Relaxed structures from a DFT study of Cl on C's site in B4C (Cm)

They can include metastable forms and reference structures, such as a clean host or a free molecule. Learned potentials proposed many of the starting structures, and made any amorphous part.

A periodic cell (B96C23Cl, charge -2, net moment 1 μB), relaxed in HSE06:
120
Lattice="-4.8622 0 8.8409 -8.7521 -5.594 -0.0004 8.7521 -5.594 0.0004" pbc="T T T"
B -4.388 -8.37 0.009
B 8.721 -5.608 0.007
B 0.922 -7.046 0.439
B 0.843 -9.762 0.52
B 5.219 -6.953 0.501
B -3.503 -6.947 0.546
B -3.507 -4.227 0.531
B 0.874 -4.17 0.498
B 5.224 -4.231 0.505
B 0.831 -1.467 0.539
B -2.022 -9.305 1.335
B -1.987 -7.514 1.326
B -6.423 -6.542 1.346
B -0.519 -6.548 1.314
B 2.412 -6.496 1.27
B -6.418 -4.714 1.325
B 2.386 -4.685 1.318
B -2.004 -3.686 1.33
B -2.028 -1.898 1.33
B -0.607 -10.291 1.423
B 3.799 -7.494 1.402
B -0.56 -4.711 1.363
B -4.965 -3.726 1.434
B 3.798 -3.688 1.427
B -0.617 -0.92 1.429
B -4.947 -7.464 1.46
B 1.035 -7.083 2.144
B 0.95 -4.205 2.247
B 0.871 -9.748 2.285
B 5.29 -6.969 2.254
B -3.4 -6.93 2.303
B -3.43 -4.234 2.282
B 5.303 -4.215 2.262
B 0.818 -1.525 2.326
B -7.079 -5.63 2.663
B 1.845 -5.625 2.721
B -2.556 -8.407 2.797
B 0.083 -5.701 2.753
B -2.576 -2.77 2.794
B -4.35 -8.371 2.901
B -8.814 -5.61 2.909
B -4.369 -2.806 2.887
C -3.061 -5.568 3.021
C 0.978 -8.387 3.064
C 5.422 -5.594 3.094
C 0.894 -2.905 3.17
B 4.075 -5.588 3.549
B -1.565 -5.407 3.619
B -0.359 -7.911 3.675
B -0.419 -3.38 3.914
Cl -5.767 -5.58 3.97
C -1.702 -8.459 4.126
C -0.435 -6.431 4.084
C 2.738 -5.593 4.067
C -1.743 -2.729 4.119
C -5.084 -8.423 4.401
B 1.849 -8.336 4.384
C -9.506 -5.592 4.406
B 6.27 -5.6 4.442
B 1.863 -2.847 4.408
C -5.093 -2.745 4.399
B -2.896 -5.507 4.565
B -1.62 -9.767 4.938
B -1.761 -7.034 4.88
B 2.786 -6.943 4.936
B 2.772 -4.239 4.944
B -1.68 -4.136 4.907
B -1.611 -1.429 4.944
B -5.923 -7.122 5.002
B -5.937 -4.037 5.004
B -0.001 -6.381 5.649
B -4.464 -9.318 5.773
B -4.43 -7.533 5.807
B -8.844 -6.483 5.757
B -8.851 -4.69 5.752
B -0.104 -4.528 5.771
B -7.433 -3.673 5.845
B -4.462 -3.634 5.841
B -4.461 -1.865 5.786
B -3.034 -10.289 5.874
B -7.401 -7.466 5.857
B 1.342 -7.443 5.878
B -3.068 -6.492 5.918
B 1.334 -3.659 5.911
B -3.03 -0.894 5.882
B -3.127 -4.63 5.955
B -1.49 -6.979 6.635
B -1.514 -9.755 6.693
B -5.881 -6.969 6.711
B 2.85 -6.949 6.695
B -5.911 -4.187 6.71
B 2.852 -4.217 6.701
B -1.524 -4.129 6.702
B -1.513 -1.407 6.699
B -0.644 -5.55 7.14
B -5.012 -8.409 7.221
B -9.387 -5.584 7.211
B -5.044 -2.761 7.236
B -6.797 -8.379 7.345
B -11.185 -5.591 7.338
B -2.419 -5.546 7.322
B -6.826 -2.773 7.329
C -1.336 -8.364 7.491
C -5.749 -5.578 7.487
C 2.981 -5.587 7.531
C -1.379 -2.751 7.55
B -2.69 -8.374 7.908
B -7.081 -5.587 8.023
B 1.616 -5.593 7.953
B -2.73 -2.824 7.968
C -4.02 -8.431 8.458
C -8.427 -5.59 8.498
C 0.284 -5.589 8.468
C -4.07 -2.798 8.492
C -7.529 -8.391 8.82
B -0.502 -8.397 8.826
C -11.92 -5.613 8.825
B -4.832 -5.6 8.782
C -3.095 -5.586 8.779
C -7.535 -2.78 8.813

A periodic cell (B96C23Cl, charge -3), relaxed in HSE06:
120
Lattice="-4.8622 0 8.8409 -8.7521 -5.594 -0.0004 8.7521 -5.594 0.0004" pbc="T T T"
B 0.909 -9.751 0.5
B 0.875 -7.029 0.529
B 5.263 -6.965 0.5
B 0.874 -4.157 0.531
B 5.265 -4.224 0.499
B 0.91 -1.438 0.499
B -3.505 -6.952 0.567
B -3.501 -4.238 0.566
B -0.543 -10.268 1.344
B -1.99 -9.278 1.336
B -6.338 -6.491 1.278
B -6.337 -4.7 1.278
B -1.99 -1.912 1.333
B -0.542 -0.92 1.346
B -4.949 -7.504 1.401
B -2.023 -7.471 1.383
B 3.806 -7.489 1.394
B -0.578 -6.503 1.437
B 2.373 -6.494 1.352
B -0.577 -4.683 1.436
B 2.373 -4.697 1.351
B -4.948 -3.685 1.402
B -2.023 -3.721 1.387
B 3.806 -3.699 1.396
B -7.764 -6.977 2.245
B 5.303 -6.977 2.233
B -7.767 -4.211 2.245
B 5.303 -4.21 2.231
B 0.938 -7.031 2.286
B -3.527 -6.93 2.343
B -3.526 -4.258 2.341
B 0.937 -4.155 2.288
B -8.863 -5.594 2.749
B -6.719 -5.595 2.683
B -2.571 -8.384 2.793
B 1.789 -5.593 2.805
B -2.571 -2.803 2.792
B -4.356 -8.414 2.893
B 0.004 -5.593 2.9
B -4.353 -2.775 2.893
C 5.259 -5.591 2.984
C 1.086 -8.418 3.121
C 1.085 -2.768 3.124
C -3.671 -5.593 3.214
B 3.963 -5.588 3.51
B -0.267 -8.447 3.602
B -0.268 -2.739 3.605
B -5.431 -5.595 3.91
C -9.873 -5.595 3.974
C -1.613 -8.379 4.072
C 2.695 -5.594 4.123
C -1.614 -2.81 4.072
B 6.162 -5.594 4.274
C -5.032 -8.448 4.411
B -2.618 -5.595 4.415
C -0.738 -5.592 4.376
C -5.03 -2.74 4.409
B -6.757 -8.389 4.453
B -6.756 -2.799 4.451
B -1.468 -9.836 4.855
B -5.729 -7.002 4.9
B -1.572 -7.006 4.919
Cl -7.727 -5.593 4.902
B -5.726 -4.186 4.897
B -1.576 -4.182 4.921
B -1.465 -1.352 4.852
B 2.847 -6.941 4.964
B 2.847 -4.247 4.964
B -2.963 -10.3 5.815
B -4.373 -9.341 5.781
B -4.353 -7.553 5.792
B -0.039 -6.483 5.752
B -0.041 -4.707 5.751
B -4.352 -3.637 5.793
B -4.37 -1.852 5.778
B -2.964 -0.888 5.816
B 1.438 -7.423 5.883
B -2.981 -6.514 5.88
B -2.982 -4.673 5.88
B 1.436 -3.761 5.887
B -7.266 -7.642 5.996
B -8.642 -6.696 5.978
B -8.643 -4.49 5.975
B -7.267 -3.543 5.995
B -10.19 -6.993 6.622
B -10.19 -4.195 6.624
B -5.771 -7.011 6.694
B -1.459 -7.014 6.675
B 2.963 -6.936 6.704
B 2.961 -4.252 6.704
B -5.769 -4.177 6.69
B -1.462 -4.173 6.677
B -4.917 -8.424 7.226
B -0.593 -5.593 7.201
B -4.916 -2.764 7.225
B -11.132 -5.593 7.266
B -9.308 -5.593 7.264
B -2.387 -5.594 7.336
B -6.683 -8.449 7.379
B -6.683 -2.742 7.378
C -1.318 -8.405 7.474
C -5.74 -5.594 7.494
C 3.071 -5.594 7.517
C -1.316 -2.779 7.472
B -7.126 -5.6 7.915
B -2.654 -8.415 7.963
B 1.72 -5.595 7.974
B -2.653 -2.773 7.96
C -3.977 -8.385 8.508
C 0.375 -5.594 8.478
C -3.977 -2.803 8.507
C -8.406 -5.596 8.581
C -11.86 -5.595 8.744
B -9.214 -8.38 8.814
C -7.478 -8.391 8.837
B -13.547 -5.596 8.789
B -4.886 -5.594 8.84
C -3.136 -5.592 8.829
B -9.212 -2.81 8.814
C -7.479 -2.797 8.834

A periodic cell (B96C23Cl, charge +3), relaxed in DD-RSH-CAM:
120
Lattice="-4.8622 0 8.8409 -8.7521 -5.594 -0.0004 8.7521 -5.594 0.0004" pbc="T T T"
B -4.375 -8.38 0.003
B 0.834 -9.751 0.477
B 0.864 -7.036 0.508
B 5.233 -6.968 0.52
B -3.521 -4.259 0.539
B 0.863 -4.168 0.507
B 5.234 -4.229 0.527
B 0.834 -1.451 0.472
B -3.525 -6.934 0.552
B -2.026 -9.271 1.338
B -6.405 -6.512 1.272
B 2.379 -6.504 1.32
B -6.403 -4.696 1.271
B 2.38 -4.699 1.319
B -2.026 -1.928 1.329
B -0.624 -10.275 1.387
B -4.971 -7.472 1.435
B -2.025 -7.466 1.37
B 3.792 -7.492 1.413
B -0.579 -6.504 1.431
B -0.578 -4.693 1.427
B -4.969 -3.723 1.429
B -2.021 -3.73 1.362
B 3.792 -3.702 1.423
B -0.623 -0.925 1.388
B 0.884 -9.74 2.213
B 0.95 -7.022 2.248
B 0.95 -4.179 2.248
B 0.885 -1.467 2.211
B 5.307 -6.976 2.263
B -3.486 -6.935 2.342
B -3.476 -4.249 2.32
B 5.306 -4.218 2.268
B -7.108 -5.605 2.568
B -2.585 -8.38 2.798
B 1.839 -5.6 2.766
B -2.583 -2.813 2.791
B -4.377 -8.389 2.897
B -8.818 -5.602 2.853
B 0.068 -5.599 2.886
B -4.377 -2.806 2.882
C 1.064 -8.398 3.068
C 5.459 -5.599 3.075
C 1.066 -2.806 3.07
C -3.365 -5.581 3.208
B -0.292 -8.412 3.519
B 4.114 -5.598 3.535
B -0.291 -2.792 3.519
Cl -6.057 -5.609 3.996
C -1.613 -8.408 4.07
C 2.775 -5.6 4.064
C -1.613 -2.799 4.07
B -2.18 -5.619 4.293
C -5.087 -8.428 4.377
B 1.893 -8.351 4.397
C -9.465 -5.602 4.373
C -0.583 -5.593 4.403
B 6.316 -5.604 4.395
B 1.894 -2.855 4.403
C -5.092 -2.768 4.362
B -3.801 -5.465 4.657
B -1.56 -9.766 4.927
B -1.48 -7.082 4.938
B 2.814 -6.947 4.925
B 2.819 -4.256 4.93
B -1.462 -4.126 4.939
B -1.556 -1.44 4.927
B -5.968 -7.131 5
B -5.974 -4.085 4.99
B -4.414 -9.304 5.744
B -4.442 -7.494 5.712
B -4.451 -3.728 5.682
B -4.411 -1.905 5.728
B -3 -10.289 5.827
B -8.811 -6.502 5.755
B -2.937 -6.498 5.828
B -0.018 -6.509 5.775
B -8.813 -4.707 5.75
B -0.007 -4.699 5.78
B -2.997 -0.915 5.827
B -7.413 -7.52 5.869
B 1.386 -7.48 5.862
B -2.898 -4.694 5.86
B -7.415 -3.686 5.866
B 1.39 -3.724 5.869
B -1.492 -9.775 6.677
B -5.882 -6.977 6.711
B -1.455 -7.041 6.698
B -5.885 -4.232 6.707
B -1.437 -4.153 6.705
B 2.907 -4.226 6.681
B -5.841 -1.388 6.677
B -1.49 -1.425 6.678
B -4.97 -8.384 7.201
B -9.37 -5.6 7.204
B -0.596 -5.599 7.229
B -4.967 -2.827 7.196
B -6.787 -8.401 7.343
B -11.174 -5.601 7.298
B -2.384 -5.601 7.347
B -6.787 -2.805 7.336
C -1.356 -8.405 7.503
C -5.751 -5.602 7.501
C 3.014 -5.606 7.48
C -1.35 -2.79 7.513
B -2.691 -8.417 8.013
B -7.096 -5.604 8.02
B 1.68 -5.595 8.007
B -2.686 -2.782 8.018
C -4.044 -8.386 8.481
C -8.44 -5.599 8.503
C 0.338 -5.594 8.511
C -4.043 -2.818 8.476
C -7.52 -8.377 8.831
C -11.916 -5.599 8.768
B -4.874 -5.602 8.83
C -3.142 -5.6 8.804
B 3.861 -5.602 8.804
B -9.241 -2.816 8.834
C -7.52 -2.818 8.822

A periodic cell (B96C23Cl, charge +2, net moment 1 μB), relaxed in DD-RSH-CAM:
120
Lattice="-4.8622 0 8.8409 -8.7521 -5.594 -0.0004 8.7521 -5.594 0.0004" pbc="T T T"
B 0.837 -9.748 0.503
B -3.526 -6.952 0.517
B 0.867 -7.034 0.509
B 5.215 -6.955 0.517
B -3.528 -4.238 0.521
B 0.868 -4.151 0.502
B 5.219 -4.235 0.516
B 0.841 -1.438 0.499
B -2.029 -9.295 1.33
B -2.021 -7.499 1.326
B -6.4 -6.501 1.295
B 2.381 -6.498 1.323
B -6.403 -4.687 1.295
B 2.383 -4.69 1.316
B -2.024 -3.693 1.33
B -2.03 -1.898 1.329
B -0.61 -10.278 1.411
B -4.97 -7.472 1.427
B 3.786 -7.49 1.421
B -0.574 -6.511 1.41
B -0.572 -4.666 1.402
B -4.972 -3.712 1.429
B 3.789 -3.696 1.423
B -0.609 -0.91 1.412
B 0.895 -9.739 2.246
B 0.953 -7.018 2.249
B 0.958 -4.157 2.239
B 0.9 -1.447 2.243
B -3.459 -6.958 2.269
B 5.296 -6.968 2.265
B -3.466 -4.232 2.278
B 5.298 -4.22 2.264
B -7.051 -5.594 2.637
B -2.582 -8.395 2.773
B 1.862 -5.589 2.755
B -2.585 -2.796 2.777
B -4.373 -8.382 2.901
B -8.792 -5.594 2.886
B 0.109 -5.576 2.857
B -4.375 -2.806 2.901
C -3.192 -5.595 3.02
C 1.042 -8.386 3.089
C 5.441 -5.594 3.083
C 1.05 -2.798 3.087
B -0.309 -8.383 3.573
B -1.774 -5.619 3.62
B 4.1 -5.593 3.556
B -0.304 -2.799 3.564
Cl -5.81 -5.59 3.974
C -1.653 -8.37 4.081
C 2.759 -5.59 4.073
C -1.645 -2.815 4.079
C -5.086 -8.425 4.404
B 1.897 -8.354 4.411
C -9.484 -5.592 4.383
B 6.297 -5.594 4.406
C -0.479 -5.529 4.389
C -5.086 -2.757 4.401
B 1.898 -2.834 4.412
B -3.099 -5.672 4.552
B -1.587 -9.746 4.937
B -1.685 -7.003 4.921
B 2.79 -6.934 4.941
B -1.629 -4.187 4.919
B 2.797 -4.249 4.942
B -1.586 -1.442 4.934
B -5.935 -7.115 5.016
B -5.926 -4.069 5.013
B -8.829 -4.698 5.749
B -3.021 -10.282 5.846
B -4.453 -9.318 5.779
B -4.46 -7.541 5.824
B -8.831 -6.494 5.751
B -0.075 -6.495 5.774
B -0.051 -4.688 5.773
B -4.443 -3.648 5.809
B -4.454 -1.868 5.772
B -3.022 -0.901 5.846
B -7.416 -7.493 5.857
B 1.342 -7.474 5.857
B -3.071 -4.671 5.937
B -7.414 -3.693 5.856
B 1.354 -3.71 5.867
B -3.105 -6.52 5.984
B -1.506 -9.762 6.684
B -5.899 -6.979 6.728
B -1.512 -7.014 6.67
B 2.852 -6.954 6.696
B -5.89 -4.208 6.722
B -1.516 -4.173 6.671
B 2.856 -4.232 6.698
B -1.506 -1.424 6.681
B -5.027 -8.415 7.236
B -9.383 -5.593 7.203
B -0.636 -5.591 7.206
B -5.022 -2.771 7.228
B -6.819 -8.404 7.338
B -11.18 -5.594 7.312
B -6.819 -2.786 7.336
B -2.44 -5.595 7.355
C -1.375 -8.383 7.497
C -5.754 -5.592 7.514
C 2.979 -5.593 7.521
C -1.371 -2.802 7.496
B -2.719 -8.402 7.981
B -7.1 -5.59 8.015
B 1.635 -5.593 8.003
B -2.715 -2.781 7.976
C -4.06 -8.394 8.494
C -8.446 -5.593 8.494
C 0.291 -5.593 8.497
C -4.057 -2.789 8.488
C -7.538 -8.395 8.812
B -0.509 -8.394 8.828
C -11.918 -5.591 8.79
B -4.871 -5.593 8.83
C -3.136 -5.593 8.818
B 3.86 -5.595 8.825
C -7.538 -2.792 8.813
B -0.506 -2.797 8.827

A periodic cell (B96C23Cl, charge +1), relaxed in DD-RSH-CAM:
120
Lattice="-4.8622 0 8.8409 -8.7521 -5.594 -0.0004 8.7521 -5.594 0.0004" pbc="T T T"
B 0.84 -9.744 0.508
B -3.518 -6.955 0.521
B 0.87 -7.023 0.511
B 5.216 -6.957 0.511
B -3.521 -4.242 0.527
B 5.222 -4.236 0.51
B 0.885 -4.142 0.483
B 0.846 -1.436 0.497
B -2.025 -9.296 1.327
B -2.009 -7.493 1.329
B -6.398 -6.498 1.299
B 2.393 -6.494 1.319
B -6.401 -4.683 1.301
B 2.41 -4.686 1.287
B -2.011 -3.696 1.331
B -2.027 -1.901 1.325
B -0.608 -10.279 1.41
B -4.962 -7.469 1.43
B 3.791 -7.496 1.417
B -0.559 -6.483 1.414
B -0.546 -4.658 1.395
B -4.962 -3.719 1.433
B 3.801 -3.693 1.414
B -0.605 -0.911 1.412
B 1.008 -4.133 2.205
B 0.903 -1.442 2.247
B 0.89 -9.731 2.252
B -3.445 -6.951 2.273
B 0.954 -6.989 2.253
B 5.301 -6.974 2.26
B -3.448 -4.256 2.291
B 5.301 -4.222 2.258
B -7.048 -5.588 2.644
B 1.891 -5.568 2.729
B -2.581 -8.402 2.768
B 0.167 -5.502 2.847
B -2.578 -2.802 2.775
B -4.37 -8.379 2.902
B -8.792 -5.593 2.888
B -4.367 -2.814 2.897
C -3.14 -5.61 3.031
C 1.016 -8.369 3.092
C 5.444 -5.598 3.077
C 1.054 -2.793 3.082
B -0.333 -8.337 3.606
B 4.105 -5.591 3.554
B -0.302 -2.855 3.569
B -1.767 -5.7 3.771
Cl -5.788 -5.597 3.974
C -1.685 -8.385 4.095
C 2.767 -5.582 4.071
C -1.646 -2.812 4.081
C -0.402 -5.353 4.315
C -5.089 -8.426 4.416
B 1.888 -8.352 4.404
C -9.489 -5.597 4.384
B 6.292 -5.6 4.407
C -5.089 -2.756 4.394
B 1.895 -2.835 4.415
B -3.077 -5.789 4.59
B -1.593 -9.758 4.937
B 2.78 -6.931 4.932
B -1.621 -4.202 4.908
B 2.795 -4.246 4.947
B -1.591 -1.448 4.932
B -5.938 -7.121 5.027
B -1.835 -7.034 4.957
B -5.925 -4.068 5.005
B -0.115 -6.476 5.711
B -8.834 -4.702 5.748
B -0.032 -4.688 5.744
B -4.462 -9.317 5.793
B 1.316 -7.468 5.838
B -8.839 -6.497 5.751
B -7.417 -3.694 5.848
B -4.438 -3.647 5.801
B -4.464 -1.867 5.766
B -3.028 -0.903 5.847
B -3.026 -10.285 5.852
B -7.425 -7.496 5.86
B -4.492 -7.546 5.882
B -3.074 -4.688 5.917
B 1.354 -3.712 5.88
B -3.185 -6.537 6.051
B -1.519 -7.016 6.649
B -1.509 -9.765 6.686
B -5.922 -6.984 6.744
B 2.838 -6.953 6.687
B -5.891 -4.208 6.714
B -1.515 -4.182 6.66
B 2.847 -4.235 6.706
B -1.51 -1.429 6.681
B -9.386 -5.596 7.203
B -0.65 -5.589 7.188
B -5.028 -2.768 7.218
B -6.831 -8.41 7.346
B -5.053 -8.426 7.26
B -11.181 -5.595 7.315
B -6.827 -2.786 7.326
B -2.44 -5.605 7.353
C -1.375 -8.384 7.495
C -5.756 -5.588 7.518
C 2.973 -5.6 7.526
C -1.362 -2.807 7.495
B -2.73 -8.373 7.958
B -7.097 -5.588 8.028
B 1.622 -5.597 7.99
B -2.712 -2.792 7.952
C -4.063 -8.392 8.501
C -8.446 -5.596 8.492
C 0.281 -5.595 8.487
C -4.052 -2.778 8.47
C -7.537 -8.4 8.814
B -0.51 -8.4 8.827
C -11.916 -5.587 8.793
B -4.857 -5.587 8.825
C -3.116 -5.589 8.812
B 3.86 -5.595 8.826
C -7.538 -2.795 8.809
B -0.502 -2.796 8.827

A periodic cell (B96C23Cl, net moment 1 μB), relaxed in DD-RSH-CAM:
120
Lattice="-4.8622 0 8.8409 -8.7521 -5.594 -0.0004 8.7521 -5.594 0.0004" pbc="T T T"
B -4.395 -8.376 0
B 0.906 -7.041 0.445
B 0.84 -9.749 0.512
B 5.219 -6.954 0.512
B -3.51 -6.946 0.536
B -3.517 -4.234 0.53
B 0.862 -4.159 0.507
B 5.215 -4.234 0.512
B 0.842 -1.444 0.513
B -2.027 -9.305 1.334
B -2 -7.517 1.322
B -0.539 -6.554 1.327
B -6.403 -6.507 1.314
B 2.399 -6.493 1.293
B -6.411 -4.689 1.311
B 2.374 -4.684 1.325
B -2.016 -3.689 1.325
B -2.025 -1.891 1.329
B -0.607 -10.28 1.419
B -4.953 -7.456 1.446
B 3.796 -7.492 1.419
B -0.584 -4.699 1.382
B -4.963 -3.724 1.442
B 3.788 -3.685 1.429
B -0.607 -0.908 1.418
B 1.011 -7.08 2.16
B 0.878 -9.731 2.276
B 5.296 -6.965 2.263
B -3.411 -6.935 2.3
B -3.421 -4.242 2.286
B 0.931 -4.191 2.254
B 5.296 -4.216 2.265
B 0.883 -1.46 2.264
B -7.055 -5.596 2.648
B 1.832 -5.612 2.742
B -2.559 -8.404 2.792
B 0.069 -5.692 2.755
B -2.58 -2.78 2.777
B -4.358 -8.369 2.901
B -8.799 -5.588 2.899
B -4.369 -2.808 2.903
C -3.055 -5.58 3.032
C 0.996 -8.386 3.069
C 5.425 -5.593 3.091
C 0.996 -2.824 3.104
B 4.079 -5.595 3.554
B -0.317 -7.924 3.683
B -1.573 -5.518 3.7
B -0.346 -2.888 3.657
Cl -5.77 -5.578 3.971
C -1.687 -8.438 4.114
C -0.402 -6.434 4.147
C 2.737 -5.598 4.067
C -1.7 -2.762 4.103
C -5.088 -8.424 4.397
B 1.864 -8.341 4.389
C -9.498 -5.586 4.394
B 6.278 -5.595 4.425
B 1.887 -2.835 4.407
C -5.09 -2.747 4.409
B -2.929 -5.483 4.575
B -1.607 -9.757 4.929
B -1.772 -7.047 4.906
B 2.78 -6.941 4.946
B 2.775 -4.25 4.937
B -1.686 -4.167 4.933
B -1.605 -1.423 4.948
B -5.928 -7.112 5.004
B -5.938 -4.046 5.011
B -0.017 -6.446 5.723
B -8.844 -4.692 5.749
B -4.466 -9.32 5.77
B -7.416 -7.479 5.849
B -4.446 -7.534 5.808
B -8.842 -6.484 5.756
B -0.12 -4.615 5.81
B -4.471 -3.629 5.845
B -4.465 -1.861 5.788
B -3.031 -10.285 5.859
B 1.344 -7.471 5.898
B -3.091 -6.481 5.94
B -7.429 -3.685 5.853
B 1.323 -3.691 5.866
B -3.032 -0.895 5.872
B -3.126 -4.615 5.971
B -1.512 -9.756 6.686
B -5.894 -6.974 6.713
B -1.508 -6.998 6.662
B 2.846 -6.95 6.705
B -5.908 -4.195 6.72
B 2.841 -4.227 6.691
B -1.527 -4.141 6.689
B -1.514 -1.411 6.695
B -5.029 -8.414 7.219
B -9.387 -5.585 7.21
B -0.654 -5.573 7.18
B -5.041 -2.762 7.245
B -6.822 -8.392 7.333
B -11.185 -5.587 7.327
B -2.442 -5.564 7.341
B -6.822 -2.783 7.342
C -1.356 -8.375 7.503
C -5.753 -5.586 7.494
C 2.974 -5.585 7.529
C -1.376 -2.769 7.526
B -2.708 -8.4 7.936
B -7.092 -5.588 8.013
B 1.622 -5.593 7.991
B -2.726 -2.805 7.973
C -4.045 -8.418 8.459
C -8.436 -5.59 8.497
C 0.281 -5.596 8.486
C -4.065 -2.793 8.498
C -7.539 -8.396 8.813
B -0.505 -8.398 8.834
C -11.917 -5.596 8.805
B -4.856 -5.603 8.796
C -3.125 -5.579 8.797
B 3.861 -5.594 8.835
C -7.537 -2.784 8.817

A periodic cell (B96C23Cl, charge -1, net moment 2 μB), relaxed in DD-RSH-CAM:
120
Lattice="-4.8622 0 8.8409 -8.7521 -5.594 -0.0004 8.7521 -5.594 0.0004" pbc="T T T"
B -4.388 -8.367 0.006
B 8.721 -5.604 0.006
B 0.915 -7.048 0.438
B 0.835 -9.759 0.523
B -3.503 -6.94 0.542
B 5.215 -6.948 0.508
B -3.51 -4.228 0.535
B 0.879 -4.168 0.485
B 5.223 -4.226 0.513
B 0.83 -1.462 0.536
B -2.022 -9.301 1.339
B -1.988 -7.512 1.322
B -0.527 -6.55 1.316
B -6.421 -6.533 1.343
B 2.406 -6.498 1.27
B -6.421 -4.705 1.325
B 2.386 -4.684 1.313
B -2.007 -3.677 1.326
B -2.032 -1.888 1.333
B -0.61 -10.287 1.426
B 3.794 -7.491 1.408
B -0.563 -4.7 1.35
B -4.968 -3.726 1.441
B 3.798 -3.681 1.43
B -0.618 -0.915 1.43
B -4.946 -7.451 1.458
B 1.028 -7.084 2.147
B 0.957 -4.198 2.226
B 0.867 -9.739 2.288
B 5.287 -6.959 2.26
B -3.386 -6.918 2.303
B -3.426 -4.225 2.289
B 5.302 -4.208 2.268
B 0.823 -1.515 2.316
B 0.075 -5.692 2.741
B -7.078 -5.623 2.663
B 1.836 -5.623 2.724
B -2.551 -8.396 2.799
B -2.59 -2.762 2.797
B -4.351 -8.362 2.903
B -8.815 -5.604 2.914
B -4.376 -2.801 2.893
C -3.036 -5.554 3.031
C 0.986 -8.381 3.07
C 5.422 -5.584 3.096
C 0.888 -2.902 3.147
B 4.074 -5.59 3.55
B -1.496 -5.311 3.613
B -0.331 -7.889 3.682
B -0.476 -3.315 3.778
Cl -5.773 -5.583 3.971
C -1.68 -8.444 4.121
C -0.425 -6.397 4.137
C 2.733 -5.598 4.062
C -1.756 -2.698 4.131
C -5.094 -8.425 4.392
B 1.858 -8.339 4.386
C -9.505 -5.585 4.406
B 6.269 -5.582 4.439
B 1.847 -2.852 4.398
C -5.092 -2.744 4.401
B -2.865 -5.519 4.546
B -1.606 -9.757 4.935
B -1.742 -7.061 4.912
B 2.779 -6.94 4.941
B 2.772 -4.246 4.935
B -1.684 -4.1 4.928
B -1.614 -1.402 4.949
B -5.937 -7.126 4.996
B -5.936 -4.044 5.004
B -0.023 -6.434 5.701
B -4.465 -9.316 5.77
B -7.418 -7.478 5.849
B -4.442 -7.531 5.801
B -8.846 -6.482 5.759
B -8.846 -4.69 5.755
B -0.107 -4.57 5.801
B -7.429 -3.681 5.85
B -4.459 -3.631 5.829
B -4.463 -1.857 5.784
B -3.032 -10.274 5.87
B 1.341 -7.464 5.89
B -3.077 -6.485 5.905
B 1.336 -3.683 5.886
B -3.035 -0.879 5.882
B -3.103 -4.618 5.952
B -1.511 -9.751 6.694
B -5.892 -6.975 6.705
B -1.499 -6.993 6.66
B 2.848 -6.95 6.7
B -5.903 -4.193 6.711
B 2.85 -4.225 6.695
B -1.54 -4.131 6.698
B -1.517 -1.403 6.701
B -5.021 -8.412 7.217
B -9.387 -5.581 7.216
B -0.641 -5.553 7.162
B -5.037 -2.763 7.235
B -6.81 -8.388 7.338
B -11.188 -5.584 7.341
B -2.421 -5.573 7.326
B -6.821 -2.781 7.338
C -1.352 -8.369 7.503
C -5.749 -5.586 7.481
C 2.979 -5.587 7.533
C -1.372 -2.758 7.539
B -2.701 -8.4 7.939
B -7.083 -5.585 8.015
B 1.624 -5.588 7.985
B -2.725 -2.802 7.97
C -4.039 -8.43 8.46
C -8.427 -5.585 8.5
C 0.283 -5.585 8.48
C -4.066 -2.792 8.488
C -7.531 -8.391 8.817
B -0.505 -8.395 8.833
C -11.922 -5.607 8.823
B -4.84 -5.603 8.777
C -3.103 -5.593 8.776
C -7.537 -2.777 8.815
